Relaxed crystal structures

La2Fe2Si2C (C2/m), relaxed in r2SCAN:
{"group": "C2/m", "cell": {"a": 11.236, "b": 4.085, "c": 7.199, "beta": 128.99}, "sites": [["La", "4i", 0.4442, 0, 0.7015], ["Fe", "4i", 0.19, 0, 0.0861], ["Si", "4i", 0.1865, 0, 0.7554], ["C", "2a", 0, 0, 0]]}

LaMn2SiC (Cmcm), relaxed in r2SCAN:
{"group": "Cmcm", "cell": {"a": 3.978, "b": 11.108, "c": 7.241}, "sites": [["La", "4c", 0, 0.5471, 0.25], ["Mn", "8f", 0, 0.8335, 0.0612], ["Si", "4c", 0, 0.2671, 0.25], ["C", "4a", 0, 0, 0]]}

CaLaMn2Si2 (P4mm), relaxed in r2SCAN:
{"group": "P4mm", "cell": {"a": 4.177, "c": 7.37}, "sites": [["La", "1a", 0, 0, 0.665], ["Ca", "1b", 0.5, 0.5, 0.3207], ["Mn", "2c", 0.5, 0, 0.0008], ["Si", "1a", 0, 0, 0.2034], ["Si", "1b", 0.5, 0.5, 0.7986]]}

La2Mn2Si2C (C2/m), relaxed in PBE:
{"group": "C2/m", "cell": {"a": 11.153, "b": 4.064, "c": 7.249, "beta": 129.12}, "sites": [["La", "4i", 0.4425, 0, 0.703], ["Mn", "4i", 0.1915, 0, 0.0814], ["Si", "4i", 0.1854, 0, 0.7538], ["C", "2a", 0, 0, 0]]}

NaLaMn2Si2 (P4mm), relaxed in r2SCAN:
{"group": "P4mm", "cell": {"a": 4.227, "c": 7.035}, "sites": [["La", "1a", 0, 0, 0.66], ["Na", "1b", 0.5, 0.5, 0.339], ["Mn", "2c", 0.5, 0, 0.0157], ["Si", "1a", 0, 0, 0.2137], ["Si", "1b", 0.5, 0.5, 0.8005]]}
